Relaxed structures from a DFT study of the etch step *OH + *OH → *O + H2O(g) (H2O forming from OH and a neighbouring OH; once the site has reacted with 2 HF) on bare MgO(100)

They can include metastable forms, forms that only their symmetry keeps from distorting, and reference structures, such as a clean host or a free molecule. Many lattices were held, and may come from another functional. Learned potentials proposed many of the starting structures, and made any amorphous part.

A slab (1 F, 1 H, 48 Mg and 48 O atoms), relaxed in r2SCAN+rVV10 with the first 32 atoms held:
98
Lattice="11.8655 0 0 0 11.8655 0 0 0 20" pbc="T T F"
O 1.464 1.476 6
O 4.431 1.476 6
O 7.397 1.476 6
O 10.364 1.476 6
Mg 2.948 2.96 6.04
Mg 5.915 2.96 6.04
Mg 8.881 2.96 6.04
Mg 11.847 2.96 6.04
O 1.464 4.442 6
O 4.431 4.442 6
O 7.397 4.442 6
O 10.364 4.442 6
Mg 2.948 5.926 6.04
Mg 5.915 5.926 6.04
Mg 8.881 5.926 6.04
Mg 11.847 5.926 6.04
O 1.464 7.408 6
O 4.431 7.408 6
O 7.397 7.408 6
O 10.364 7.408 6
Mg 2.948 8.892 6.04
Mg 5.915 8.892 6.04
Mg 8.881 8.892 6.04
Mg 11.847 8.892 6.04
O 1.464 10.375 6
O 4.431 10.375 6
O 7.397 10.375 6
O 10.364 10.375 6
Mg 2.948 11.859 6.04
Mg 5.915 11.859 6.04
Mg 8.881 11.859 6.04
Mg 11.847 11.859 6.04
O 2.944 0.006 8.127
O 11.855 0 8.145
Mg 1.453 1.465 8.098
Mg 4.434 1.476 8.119
Mg 7.401 1.477 8.111
Mg 10.371 1.463 8.132
O 2.942 2.954 8.128
O 5.912 2.961 8.113
O 8.88 2.964 8.108
O 11.86 2.955 8.128
Mg 1.465 4.445 8.119
Mg 7.399 4.443 8.113
Mg 10.357 4.448 8.108
Mg 4.439 4.451 8.108
O 2.949 5.923 8.114
O 5.915 5.927 8.112
O 8.879 5.926 8.111
O 11.847 5.923 8.111
Mg 1.464 7.413 8.11
Mg 4.432 7.41 8.114
Mg 7.398 7.411 8.112
Mg 10.361 7.411 8.114
O 2.953 8.891 8.108
O 5.915 8.89 8.111
O 8.878 8.889 8.111
O 11.843 8.889 8.112
Mg 1.452 10.381 8.131
Mg 4.436 10.369 8.108
Mg 7.4 10.372 8.114
Mg 10.367 10.379 8.124
O 5.912 11.859 8.112
O 8.877 11.855 8.113
O 4.439 1.477 10.233
O 7.396 1.476 10.223
O 10.354 1.492 10.197
Mg 3.014 3.026 10.188
Mg 5.932 2.959 10.188
Mg 8.875 2.956 10.184
Mg 11.791 3.011 10.188
O 7.399 4.444 10.227
O 1.466 4.451 10.233
O 4.446 4.457 10.228
O 10.356 4.456 10.222
Mg 2.947 5.943 10.188
Mg 5.918 5.932 10.188
Mg 8.881 5.928 10.188
Mg 11.845 5.937 10.187
O 1.465 7.407 10.223
O 4.431 7.411 10.227
O 7.397 7.408 10.228
O 10.364 7.403 10.225
Mg 2.944 8.887 10.184
Mg 5.918 8.893 10.188
Mg 8.875 8.885 10.19
Mg 11.85 8.878 10.187
O 10.329 10.339 10.229
O 1.481 10.365 10.197
O 4.444 10.367 10.223
O 7.392 10.376 10.226
Mg 3.001 11.803 10.188
Mg 5.925 11.858 10.187
Mg 8.868 11.86 10.188
O 1.563 1.574 10.298
Mg 11.744 11.753 10.395
H 1.23 1.241 11.229
F 0.482 0.489 12.131

A slab (2 F, 2 H, 48 Mg and 48 O atoms), relaxed in r2SCAN+rVV10 with the first 32 atoms held:
100
Lattice="11.8655 0 0 0 11.8655 0 0 0 20" pbc="T T F"
O 1.464 1.476 6
O 4.431 1.476 6
O 7.397 1.476 6
O 10.364 1.476 6
Mg 2.948 2.96 6.04
Mg 5.915 2.96 6.04
Mg 8.881 2.96 6.04
Mg 11.847 2.96 6.04
O 1.464 4.442 6
O 4.431 4.442 6
O 7.397 4.442 6
O 10.364 4.442 6
Mg 2.948 5.926 6.04
Mg 5.915 5.926 6.04
Mg 8.881 5.926 6.04
Mg 11.847 5.926 6.04
O 1.464 7.408 6
O 4.431 7.408 6
O 7.397 7.408 6
O 10.364 7.408 6
Mg 2.948 8.892 6.04
Mg 5.915 8.892 6.04
Mg 8.881 8.892 6.04
Mg 11.847 8.892 6.04
O 1.464 10.375 6
O 4.431 10.375 6
O 7.397 10.375 6
O 10.364 10.375 6
Mg 2.948 11.859 6.04
Mg 5.915 11.859 6.04
Mg 8.881 11.859 6.04
Mg 11.847 11.859 6.04
O 2.944 0.009 8.123
O 11.853 0.002 8.145
Mg 1.453 1.464 8.104
Mg 4.441 1.472 8.11
Mg 7.399 1.475 8.106
Mg 10.361 1.454 8.121
O 2.931 2.959 8.141
O 5.914 2.957 8.104
O 8.881 2.961 8.105
O 11.863 2.959 8.141
Mg 7.396 4.444 8.106
Mg 10.354 4.446 8.11
Mg 1.475 4.453 8.104
Mg 4.434 4.464 8.121
O 2.943 5.915 8.146
O 5.92 5.931 8.108
O 8.881 5.926 8.107
O 11.852 5.909 8.124
Mg 1.479 7.403 8.127
Mg 4.431 7.408 8.122
Mg 7.397 7.413 8.109
Mg 10.357 7.416 8.106
O 2.956 8.894 8.107
O 5.918 8.894 8.107
O 8.878 8.889 8.106
O 11.841 8.889 8.107
Mg 1.452 10.379 8.126
Mg 4.439 10.368 8.106
Mg 7.398 10.37 8.109
Mg 10.365 10.375 8.122
O 5.914 11.858 8.107
O 8.875 11.852 8.108
O 4.453 1.466 10.223
O 7.394 1.475 10.216
O 10.331 1.474 10.188
Mg 11.714 2.942 10.19
Mg 3.082 2.974 10.19
Mg 5.941 2.963 10.18
Mg 8.854 2.955 10.181
O 4.465 4.443 10.188
O 7.402 4.442 10.216
O 10.343 4.451 10.223
Mg 5.936 5.929 10.185
Mg 8.87 5.927 10.185
Mg 11.795 5.984 10.184
O 1.453 7.413 10.192
O 4.469 7.448 10.224
O 7.404 7.407 10.221
O 10.352 7.408 10.215
Mg 2.942 8.903 10.184
Mg 5.924 8.898 10.189
Mg 8.872 8.884 10.189
Mg 11.853 8.88 10.183
O 10.326 10.334 10.224
O 1.478 10.37 10.193
O 4.444 10.374 10.215
O 7.392 10.376 10.221
Mg 3.003 11.798 10.183
Mg 5.927 11.855 10.185
Mg 8.86 11.853 10.186
O 1.579 1.568 10.295
O 1.351 4.348 10.295
Mg 3.056 6.045 10.392
Mg 11.74 11.737 10.393
H 1.233 1.239 11.225
H 1.697 4.678 11.224
F 0.454 0.518 12.115
F 2.475 5.398 12.114

A slab (2 F, 2 H, 48 Mg and 48 O atoms), relaxed in r2SCAN+rVV10 with the first 32 atoms held:
100
Lattice="11.8655 0 0 0 11.8655 0 0 0 20" pbc="T T F"
O 1.464 1.476 6
O 4.431 1.476 6
O 7.397 1.476 6
O 10.364 1.476 6
Mg 2.948 2.96 6.04
Mg 5.915 2.96 6.04
Mg 8.881 2.96 6.04
Mg 11.847 2.96 6.04
O 1.464 4.442 6
O 4.431 4.442 6
O 7.397 4.442 6
O 10.364 4.442 6
Mg 2.948 5.926 6.04
Mg 5.915 5.926 6.04
Mg 8.881 5.926 6.04
Mg 11.847 5.926 6.04
O 1.464 7.408 6
O 4.431 7.408 6
O 7.397 7.408 6
O 10.364 7.408 6
Mg 2.948 8.892 6.04
Mg 5.915 8.892 6.04
Mg 8.881 8.892 6.04
Mg 11.847 8.892 6.04
O 1.464 10.375 6
O 4.431 10.375 6
O 7.397 10.375 6
O 10.364 10.375 6
Mg 2.948 11.859 6.04
Mg 5.915 11.859 6.04
Mg 8.881 11.859 6.04
Mg 11.847 11.859 6.04
O 2.948 0.019 8.142
O 5.905 -0.001 8.143
O 11.858 -0.001 8.142
Mg 1.451 1.467 8.103
Mg 4.444 1.466 8.104
Mg 7.393 1.463 8.125
Mg 10.368 1.462 8.126
O 2.947 2.951 8.138
O 5.898 2.957 8.125
O 8.88 2.967 8.102
O 11.861 2.958 8.126
Mg 7.405 4.447 8.105
Mg 10.355 4.449 8.106
Mg 1.457 4.453 8.109
Mg 4.438 4.455 8.109
O 2.948 5.922 8.112
O 5.915 5.924 8.108
O 8.88 5.927 8.107
O 11.847 5.924 8.108
Mg 1.463 7.415 8.107
Mg 4.434 7.413 8.107
Mg 7.401 7.412 8.11
Mg 10.361 7.41 8.109
O 2.949 8.889 8.1
O 5.919 8.886 8.108
O 8.882 8.884 8.106
O 11.843 8.886 8.107
Mg 1.449 10.374 8.122
Mg 4.449 10.375 8.122
Mg 7.398 10.373 8.122
Mg 10.365 10.375 8.122
O 8.881 11.85 8.11
O 7.404 1.49 10.19
O 10.357 1.49 10.19
Mg 5.983 3.009 10.185
Mg 8.879 2.952 10.18
Mg 11.778 3.009 10.186
Mg 2.947 3.099 10.187
O 1.452 4.468 10.229
O 4.445 4.467 10.229
O 7.407 4.455 10.217
O 10.354 4.454 10.217
Mg 5.92 5.942 10.185
Mg 8.882 5.929 10.186
Mg 11.841 5.941 10.185
Mg 2.948 5.962 10.186
O 1.465 7.408 10.217
O 4.432 7.408 10.217
O 7.397 7.4 10.221
O 10.366 7.399 10.221
Mg 2.949 8.877 10.177
Mg 5.917 8.876 10.187
Mg 8.883 8.876 10.191
Mg 11.848 8.875 10.186
O 7.428 10.336 10.222
O 10.335 10.335 10.222
O 1.469 10.351 10.187
O 4.43 10.35 10.187
Mg 2.95 11.737 10.191
Mg 8.882 11.861 10.187
O 1.554 1.582 10.295
O 4.34 1.58 10.293
Mg 6.026 11.752 10.386
Mg 11.736 11.75 10.388
H 1.218 1.241 11.228
H 4.676 1.24 11.226
F 0.491 0.48 12.116
F 5.403 0.484 12.114

A slab (2 F, 2 H, 48 Mg and 48 O atoms), relaxed in r2SCAN+rVV10 with the first 32 atoms held:
100
Lattice="11.8655 0 0 0 11.8655 0 0 0 20" pbc="T T F"
O 1.464 1.476 6
O 4.431 1.476 6
O 7.397 1.476 6
O 10.364 1.476 6
Mg 2.948 2.96 6.04
Mg 5.915 2.96 6.04
Mg 8.881 2.96 6.04
Mg 11.847 2.96 6.04
O 1.464 4.442 6
O 4.431 4.442 6
O 7.397 4.442 6
O 10.364 4.442 6
Mg 2.948 5.926 6.04
Mg 5.915 5.926 6.04
Mg 8.881 5.926 6.04
Mg 11.847 5.926 6.04
O 1.464 7.408 6
O 4.431 7.408 6
O 7.397 7.408 6
O 10.364 7.408 6
Mg 2.948 8.892 6.04
Mg 5.915 8.892 6.04
Mg 8.881 8.892 6.04
Mg 11.847 8.892 6.04
O 1.464 10.375 6
O 4.431 10.375 6
O 7.397 10.375 6
O 10.364 10.375 6
Mg 2.948 11.859 6.04
Mg 5.915 11.859 6.04
Mg 8.881 11.859 6.04
Mg 11.847 11.859 6.04
O 2.948 0.003 8.126
O 11.854 0.002 8.139
Mg 1.466 1.473 8.119
Mg 4.433 1.476 8.124
Mg 7.401 1.472 8.106
Mg 10.365 1.457 8.12
O 5.917 2.956 8.109
O 8.881 2.964 8.103
O 11.862 2.968 8.139
Mg 1.476 4.432 8.104
Mg 4.431 4.436 8.123
Mg 7.396 4.443 8.105
Mg 10.353 4.45 8.109
O 2.935 5.918 8.127
O 5.916 5.93 8.104
O 8.88 5.928 8.109
O 11.852 5.917 8.124
Mg 1.463 7.415 8.114
Mg 4.438 7.413 8.106
Mg 7.396 7.413 8.109
Mg 10.353 7.419 8.106
O 2.952 8.887 8.105
O 5.917 8.89 8.107
O 8.877 8.89 8.107
O 11.842 8.887 8.111
Mg 1.453 10.385 8.125
Mg 4.438 10.37 8.107
Mg 7.399 10.372 8.11
Mg 10.366 10.381 8.122
O 5.917 11.853 8.107
O 8.877 11.852 8.107
O 2.938 2.961 8.161
O 4.48 1.437 10.23
O 7.403 1.474 10.215
O 10.335 1.485 10.183
O 1.544 1.575 10.25
Mg 5.956 2.958 10.182
Mg 8.861 2.954 10.179
Mg 11.725 2.957 10.185
O 7.401 4.442 10.216
O 4.46 4.469 10.188
O 10.343 4.456 10.223
Mg 5.923 5.927 10.181
Mg 8.862 5.926 10.186
Mg 3.002 5.987 10.188
Mg 11.778 5.999 10.187
O 1.464 7.411 10.225
O 4.439 7.421 10.217
O 7.394 7.406 10.222
O 10.347 7.419 10.221
Mg 2.945 8.896 10.182
Mg 5.919 8.892 10.187
Mg 8.87 8.891 10.189
Mg 11.852 8.897 10.187
O 10.331 10.342 10.222
O 1.483 10.363 10.188
O 4.445 10.358 10.217
O 7.395 10.372 10.221
Mg 3.002 11.789 10.19
Mg 5.935 11.847 10.188
Mg 8.869 11.858 10.186
O 1.353 4.544 10.297
Mg 3.145 2.919 10.388
Mg 11.752 11.756 10.389
H 1.246 1.277 11.2
H 1.699 4.2 11.218
F 0.474 0.5 12.104
F 2.48 3.468 12.107

A slab (2 F, 48 Mg and 47 O atoms), relaxed in r2SCAN+rVV10 with the first 32 atoms held:
97
Lattice="11.8655 0 0 0 11.8655 0 0 0 20" pbc="T T F"
O 1.464 1.476 6
O 4.431 1.476 6
O 7.397 1.476 6
O 10.364 1.476 6
Mg 2.948 2.96 6.04
Mg 5.915 2.96 6.04
Mg 8.881 2.96 6.04
Mg 11.847 2.96 6.04
O 1.464 4.442 6
O 4.431 4.442 6
O 7.397 4.442 6
O 10.364 4.442 6
Mg 2.948 5.926 6.04
Mg 5.915 5.926 6.04
Mg 8.881 5.926 6.04
Mg 11.847 5.926 6.04
O 1.464 7.408 6
O 4.431 7.408 6
O 7.397 7.408 6
O 10.364 7.408 6
Mg 2.948 8.892 6.04
Mg 5.915 8.892 6.04
Mg 8.881 8.892 6.04
Mg 11.847 8.892 6.04
O 1.464 10.375 6
O 4.431 10.375 6
O 7.397 10.375 6
O 10.364 10.375 6
Mg 2.948 11.859 6.04
Mg 5.915 11.859 6.04
Mg 8.881 11.859 6.04
Mg 11.847 11.859 6.04
Mg 1.453 4.441 8.031
O 11.851 0 8.13
Mg 1.447 1.498 8.142
Mg 4.438 1.465 8.099
Mg 7.402 1.473 8.11
Mg 10.375 1.496 8.136
O 8.867 2.947 8.099
O 2.958 2.954 8.107
O 5.907 2.958 8.112
O 11.862 2.976 8.144
Mg 4.434 4.443 8.108
Mg 7.397 4.442 8.104
Mg 10.369 4.444 8.123
O 2.956 5.93 8.107
O 5.907 5.927 8.112
O 8.864 5.939 8.098
O 11.86 5.908 8.144
Mg 1.444 7.386 8.142
Mg 4.437 7.419 8.099
Mg 7.4 7.414 8.109
Mg 10.372 7.389 8.137
O 2.942 8.888 8.125
O 5.913 8.896 8.112
O 8.885 8.892 8.12
O 11.849 8.885 8.13
Mg 1.462 10.374 8.121
Mg 4.43 10.376 8.118
Mg 7.403 10.374 8.116
Mg 10.364 10.376 8.125
O 2.943 11.862 8.125
O 5.915 11.854 8.111
O 8.885 11.858 8.12
F 1.698 4.441 9.991
O 10.249 4.443 10.127
Mg 11.843 0.004 10.203
O 4.45 1.461 10.223
O 7.392 1.475 10.224
Mg 3.028 2.887 10.164
Mg 5.927 2.957 10.183
Mg 8.85 2.966 10.17
O 4.412 4.442 10.238
O 7.36 4.443 10.218
Mg 5.922 5.927 10.183
Mg 8.846 5.918 10.17
Mg 3.025 5.995 10.164
O 4.446 7.423 10.223
O 7.389 7.41 10.224
Mg 2.947 8.9 10.197
Mg 5.921 8.896 10.187
Mg 8.879 8.89 10.197
Mg 11.841 8.881 10.204
O 1.465 10.376 10.241
O 4.431 10.374 10.234
O 7.398 10.375 10.233
O 10.366 10.375 10.237
Mg 2.951 11.85 10.197
Mg 5.923 11.853 10.187
Mg 8.882 11.86 10.197
O 1.473 1.531 10.271
O 10.35 1.477 10.266
O 1.47 7.354 10.27
O 10.347 7.408 10.266
Mg 11.741 2.997 10.451
Mg 11.737 5.887 10.451
F 0.242 4.442 11.839

A slab (2 F, 48 Mg and 47 O atoms), relaxed in r2SCAN+rVV10 with the first 32 atoms held:
97
Lattice="11.8655 0 0 0 11.8655 0 0 0 20" pbc="T T F"
O 1.46 1.48 6
O 4.43 1.48 6
O 7.4 1.48 6
O 10.36 1.48 6
Mg 2.95 2.96 6.04
Mg 5.91 2.96 6.04
Mg 8.88 2.96 6.04
Mg 11.85 2.96 6.04
O 1.46 4.44 6
O 4.43 4.44 6
O 7.4 4.44 6
O 10.36 4.44 6
Mg 2.95 5.93 6.04
Mg 5.91 5.93 6.04
Mg 8.88 5.93 6.04
Mg 11.85 5.93 6.04
O 1.46 7.41 6
O 4.43 7.41 6
O 7.4 7.41 6
O 10.36 7.41 6
Mg 2.95 8.89 6.04
Mg 5.91 8.89 6.04
Mg 8.88 8.89 6.04
Mg 11.85 8.89 6.04
O 1.46 10.37 6
O 4.43 10.37 6
O 7.4 10.37 6
O 10.36 10.37 6
Mg 2.95 11.86 6.04
Mg 5.91 11.86 6.04
Mg 8.88 11.86 6.04
Mg 11.85 11.86 6.04
Mg 1.451 1.466 8.042
O 2.942 0.003 8.13
O 11.86 0.006 8.129
Mg 4.426 1.472 8.121
Mg 7.399 1.477 8.112
Mg 10.374 1.459 8.136
O 2.951 2.962 8.112
O 5.906 2.958 8.118
O 8.875 2.963 8.112
O 11.858 2.953 8.135
Mg 1.458 4.437 8.12
Mg 7.4 4.443 8.112
Mg 10.358 4.442 8.112
Mg 4.44 4.454 8.101
O 2.945 5.921 8.118
O 5.914 5.928 8.11
O 8.879 5.926 8.114
O 11.85 5.918 8.118
Mg 1.462 7.412 8.115
Mg 4.431 7.411 8.118
Mg 7.4 7.413 8.114
Mg 10.36 7.411 8.117
O 2.951 8.888 8.112
O 5.912 8.891 8.113
O 8.879 8.89 8.116
O 11.845 8.887 8.118
Mg 1.445 10.387 8.138
Mg 4.43 10.369 8.113
Mg 7.401 10.371 8.115
Mg 10.375 10.388 8.133
O 5.905 11.861 8.115
O 8.874 11.856 8.115
F 1.572 1.576 10.055
O 4.387 1.476 10.246
O 7.378 1.476 10.227
O 10.344 1.493 10.197
Mg 3.024 3.036 10.168
Mg 5.928 2.963 10.19
Mg 8.866 2.956 10.187
Mg 11.765 2.983 10.234
O 1.466 4.397 10.247
O 7.395 4.444 10.228
O 4.446 4.458 10.223
O 10.353 4.451 10.232
Mg 2.95 5.938 10.192
Mg 5.92 5.933 10.188
Mg 8.88 5.928 10.191
Mg 11.84 5.927 10.193
O 1.465 7.392 10.229
O 4.431 7.407 10.229
O 7.395 7.408 10.229
O 10.364 7.401 10.228
Mg 2.944 8.879 10.189
Mg 5.919 8.891 10.191
Mg 8.877 8.888 10.194
Mg 11.847 8.881 10.193
O 10.335 10.346 10.241
O 1.482 10.365 10.206
O 4.442 10.364 10.23
O 7.389 10.376 10.226
Mg 2.98 11.778 10.224
Mg 5.918 11.853 10.191
Mg 8.87 11.859 10.19
Mg 11.756 11.774 10.514
F 0.505 0.585 12.122

A slab (2 F, 2 H, 48 Mg and 48 O atoms), relaxed in r2SCAN+rVV10 with the first 32 atoms held:
100
Lattice="11.8655 0 0 0 11.8655 0 0 0 20" pbc="T T F"
O 1.464 1.476 6
O 4.431 1.476 6
O 7.397 1.476 6
O 10.364 1.476 6
Mg 2.948 2.96 6.04
Mg 5.915 2.96 6.04
Mg 8.881 2.96 6.04
Mg 11.847 2.96 6.04
O 1.464 4.442 6
O 4.431 4.442 6
O 7.397 4.442 6
O 10.364 4.442 6
Mg 2.948 5.926 6.04
Mg 5.915 5.926 6.04
Mg 8.881 5.926 6.04
Mg 11.847 5.926 6.04
O 1.464 7.408 6
O 4.431 7.408 6
O 7.397 7.408 6
O 10.364 7.408 6
Mg 2.948 8.892 6.04
Mg 5.915 8.892 6.04
Mg 8.881 8.892 6.04
Mg 11.847 8.892 6.04
O 1.464 10.375 6
O 4.431 10.375 6
O 7.397 10.375 6
O 10.364 10.375 6
Mg 2.948 11.859 6.04
Mg 5.915 11.859 6.04
Mg 8.881 11.859 6.04
Mg 11.847 11.859 6.04
Mg 1.466 1.486 8.03
Mg 4.417 1.489 8.135
Mg 7.398 1.478 8.115
Mg 10.381 1.489 8.135
O 5.913 2.951 8.12
O 8.891 2.956 8.126
Mg 1.479 4.45 8.114
Mg 7.396 4.444 8.116
Mg 10.382 4.432 8.139
O 2.951 5.929 8.129
O 5.918 5.925 8.116
O 8.884 5.922 8.116
O 11.837 5.931 8.107
Mg 1.478 7.403 8.119
Mg 4.429 7.399 8.12
Mg 7.395 7.407 8.114
Mg 10.355 7.413 8.098
O 2.952 8.902 8.108
O 5.92 8.894 8.107
O 8.875 8.894 8.106
O 11.84 8.902 8.103
Mg 1.464 10.369 8.102
Mg 4.444 10.365 8.098
Mg 7.396 10.374 8.114
Mg 10.351 10.369 8.095
O 2.953 11.852 8.105
O 5.913 11.862 8.12
O 8.883 11.863 8.12
O 11.84 11.852 8.104
O 2.922 2.947 8.167
O 0.004 2.951 8.159
Mg 4.407 4.444 8.153
F 1.453 1.244 9.98
O 1.357 4.539 10.147
O 7.401 1.476 10.234
Mg 5.928 2.968 10.19
Mg 8.878 2.967 10.197
O 4.459 4.431 10.225
O 7.405 4.441 10.227
Mg 5.923 5.923 10.195
Mg 8.871 5.928 10.193
Mg 11.794 6.024 10.163
O 4.461 7.444 10.221
O 7.401 7.409 10.226
O 10.345 7.43 10.214
O 1.445 7.463 10.184
Mg 2.943 8.892 10.182
Mg 5.922 8.889 10.187
Mg 8.871 8.889 10.184
Mg 11.848 8.894 10.176
O 1.463 10.401 10.228
O 4.445 10.362 10.216
O 7.399 10.377 10.229
O 10.348 10.36 10.217
Mg 3.015 11.773 10.165
Mg 11.778 11.771 10.163
Mg 5.924 11.853 10.193
Mg 8.871 11.855 10.193
O 4.397 1.449 10.26
O 10.407 1.458 10.262
O 10.357 4.456 10.268
Mg 11.823 2.979 10.443
Mg 3.027 6.041 10.379
Mg 3.023 2.979 10.467
H 1.641 4.699 11.112
O 1.501 2.649 11.861
F 2.455 5.436 12.113
H 1.575 3.208 12.641

A slab (2 F, 2 H, 48 Mg and 48 O atoms), relaxed in r2SCAN+rVV10 with the first 32 atoms held:
100
Lattice="11.8655 0 0 0 11.8655 0 0 0 20" pbc="T T F"
O 1.464 1.476 6
O 4.431 1.476 6
O 7.397 1.476 6
O 10.364 1.476 6
Mg 2.948 2.96 6.04
Mg 5.915 2.96 6.04
Mg 8.881 2.96 6.04
Mg 11.847 2.96 6.04
O 1.464 4.442 6
O 4.431 4.442 6
O 7.397 4.442 6
O 10.364 4.442 6
Mg 2.948 5.926 6.04
Mg 5.915 5.926 6.04
Mg 8.881 5.926 6.04
Mg 11.847 5.926 6.04
O 1.464 7.408 6
O 4.431 7.408 6
O 7.397 7.408 6
O 10.364 7.408 6
Mg 2.948 8.892 6.04
Mg 5.915 8.892 6.04
Mg 8.881 8.892 6.04
Mg 11.847 8.892 6.04
O 1.464 10.375 6
O 4.431 10.375 6
O 7.397 10.375 6
O 10.364 10.375 6
Mg 2.948 11.859 6.04
Mg 5.915 11.859 6.04
Mg 8.881 11.859 6.04
Mg 11.847 11.859 6.04
Mg 1.475 1.493 8.043
O 2.929 0.003 8.13
O 11.86 0.008 8.133
Mg 4.426 1.492 8.131
Mg 7.392 1.48 8.111
Mg 10.36 1.478 8.112
O 2.931 2.934 8.148
O 5.919 2.949 8.112
O 11.848 2.934 8.125
O 8.888 2.954 8.118
Mg 7.387 4.448 8.116
Mg 1.494 4.454 8.148
Mg 4.416 4.46 8.136
Mg 10.355 4.461 8.102
O 2.946 5.926 8.113
O 5.925 5.93 8.104
O 8.88 5.927 8.107
O 11.84 5.925 8.113
Mg 1.485 7.389 8.13
Mg 4.42 7.387 8.132
Mg 7.392 7.407 8.11
Mg 10.366 7.405 8.116
O 2.946 8.907 8.117
O 5.921 8.896 8.106
O 8.882 8.894 8.11
O 11.845 8.906 8.116
Mg 1.467 10.366 8.115
Mg 4.447 10.357 8.103
Mg 7.395 10.369 8.114
Mg 10.352 10.36 8.103
O 5.914 11.857 8.115
O 8.889 11.861 8.12
F 1.438 1.435 10.245
O 4.403 1.444 10.224
O 7.406 1.474 10.23
Mg 5.919 2.974 10.192
Mg 8.856 2.974 10.189
Mg 11.758 3.061 10.163
O 1.406 4.387 10.192
O 4.491 4.45 10.175
O 7.406 4.442 10.223
O 10.331 4.458 10.221
Mg 0 5.94 10.197
Mg 5.902 5.93 10.194
Mg 8.873 5.933 10.187
O 1.448 7.442 10.21
O 4.453 7.435 10.207
O 7.404 7.41 10.222
O 10.361 7.41 10.226
Mg 2.961 8.858 10.195
Mg 5.92 8.878 10.188
Mg 8.873 8.879 10.188
Mg 11.845 8.869 10.19
O 1.465 10.437 10.249
O 4.449 10.358 10.221
O 7.401 10.377 10.227
O 10.348 10.362 10.227
Mg 3.043 11.776 10.168
Mg 11.765 11.774 10.17
Mg 5.926 11.854 10.187
Mg 8.862 11.852 10.19
O 10.416 1.475 10.251
Mg 3.047 3.072 10.373
Mg 2.961 5.954 10.465
O 3.056 3.255 12.42
F 2.935 5.691 12.355
H 2.999 4.299 12.499
H 2.485 2.895 13.1

A slab (2 F, 48 Mg and 47 O atoms), relaxed in r2SCAN+rVV10 with the first 32 atoms held:
97
Lattice="11.8655 0 0 0 11.8655 0 0 0 20" pbc="T T F"
O 1.464 1.476 6
O 4.431 1.476 6
O 7.397 1.476 6
O 10.364 1.476 6
Mg 2.948 2.96 6.04
Mg 5.915 2.96 6.04
Mg 8.881 2.96 6.04
Mg 11.847 2.96 6.04
O 1.464 4.442 6
O 4.431 4.442 6
O 7.397 4.442 6
O 10.364 4.442 6
Mg 2.948 5.926 6.04
Mg 5.915 5.926 6.04
Mg 8.881 5.926 6.04
Mg 11.847 5.926 6.04
O 1.464 7.408 6
O 4.431 7.408 6
O 7.397 7.408 6
O 10.364 7.408 6
Mg 2.948 8.892 6.04
Mg 5.915 8.892 6.04
Mg 8.881 8.892 6.04
Mg 11.847 8.892 6.04
O 1.464 10.375 6
O 4.431 10.375 6
O 7.397 10.375 6
O 10.364 10.375 6
Mg 2.948 11.859 6.04
Mg 5.915 11.859 6.04
Mg 8.881 11.859 6.04
Mg 11.847 11.859 6.04
Mg 1.466 1.485 8.037
O 2.93 0.008 8.133
O 11.859 0.007 8.133
Mg 4.43 1.485 8.122
Mg 7.393 1.48 8.112
Mg 10.359 1.477 8.114
O 2.932 2.934 8.137
O 5.915 2.948 8.113
O 11.85 2.932 8.126
O 8.887 2.953 8.12
Mg 1.488 4.466 8.141
Mg 4.427 4.481 8.124
Mg 7.391 4.451 8.117
Mg 10.357 4.461 8.107
O 2.947 5.92 8.095
O 5.927 5.929 8.106
O 8.882 5.926 8.108
O 11.844 5.918 8.119
Mg 1.491 7.385 8.136
Mg 4.416 7.386 8.138
Mg 7.392 7.407 8.113
Mg 10.369 7.403 8.12
O 2.947 8.909 8.118
O 5.922 8.899 8.107
O 8.882 8.893 8.111
O 11.844 8.905 8.116
Mg 1.466 10.361 8.118
Mg 4.445 10.354 8.107
Mg 7.395 10.367 8.116
Mg 10.352 10.357 8.104
O 5.908 11.862 8.121
O 8.886 11.861 8.121
F 1.444 1.439 10.242
O 7.397 1.475 10.234
Mg 5.929 2.981 10.191
Mg 8.858 2.975 10.192
Mg 3.042 3.099 10.206
Mg 11.753 3.051 10.172
O 1.426 4.345 10.205
O 4.491 4.437 10.179
O 7.408 4.442 10.224
O 10.337 4.455 10.223
Mg 0.013 5.937 10.216
Mg 5.9 5.935 10.207
Mg 8.877 5.934 10.191
O 1.444 7.44 10.2
O 4.461 7.439 10.199
O 7.407 7.41 10.222
O 10.362 7.407 10.227
Mg 2.96 8.848 10.206
Mg 5.919 8.877 10.193
Mg 8.874 8.876 10.191
Mg 11.846 8.863 10.194
O 1.462 10.437 10.249
O 4.449 10.367 10.224
O 7.399 10.378 10.229
O 10.346 10.36 10.227
Mg 3.032 11.77 10.175
Mg 8.861 11.849 10.192
Mg 11.762 11.769 10.174
Mg 5.925 11.851 10.193
O 4.369 1.473 10.25
O 10.412 1.471 10.251
Mg 2.973 5.961 10.577
F 2.924 5.806 12.398
